Relaxed structures: Fm-3m Ag(111) on R-3m Sb2Te2Se(0001)

9 cells of Ag(111) on 4 of Sb2Te2Se(0001), with [01-1] along [1-210]; the film is strained by −3.0% and −3.0% in the plane and +2.6% along its normal. The learned potential PET-MAD placed the film on the substrate, for up to three pairs of terminations. DFT then relaxed up to 6 Å on each side of the interface, with the rest of the substrate held and the rest of the film rigid, and the same atoms of each slab alone.

The strained slab of Fm-3m Ag(111) alone (Ag45), relaxed in r2SCAN+rVV10:
45
Lattice="8.3982 0 0 -4.1991 7.273 0 0 0 23.04" pbc="T T F"
Ag -0.079 2.331 6.686
Ag 2.72 2.331 6.686
Ag 5.52 2.331 6.686
Ag -1.479 4.755 6.686
Ag 1.321 4.755 6.686
Ag 4.12 4.755 6.686
Ag -2.879 7.18 6.686
Ag -0.079 7.18 6.686
Ag 2.72 7.18 6.686
Ag -0.079 0.716 9.117
Ag 2.72 0.716 9.117
Ag 5.519 0.716 9.117
Ag -1.479 3.14 9.117
Ag 1.32 3.14 9.117
Ag 4.12 3.14 9.117
Ag -2.879 5.564 9.117
Ag -0.079 5.564 9.117
Ag 2.72 5.564 9.117
Ag 1.319 1.525 11.521
Ag 4.119 1.525 11.521
Ag 6.918 1.525 11.521
Ag -0.08 3.95 11.521
Ag 2.719 3.95 11.521
Ag 5.518 3.95 11.521
Ag -1.48 6.374 11.521
Ag 1.319 6.374 11.521
Ag 4.119 6.374 11.521
Ag -0.075 2.332 13.93
Ag 2.724 2.332 13.93
Ag 5.523 2.332 13.93
Ag -1.475 4.756 13.93
Ag 1.324 4.756 13.93
Ag 4.124 4.756 13.93
Ag -2.875 7.181 13.93
Ag -0.076 7.181 13.93
Ag 2.724 7.181 13.93
Ag -0.078 0.718 16.354
Ag 2.721 0.718 16.354
Ag 5.521 0.718 16.354
Ag -1.478 3.142 16.354
Ag 1.322 3.142 16.354
Ag 4.121 3.142 16.354
Ag -2.877 5.566 16.354
Ag -0.078 5.566 16.354
Ag 2.721 5.566 16.354
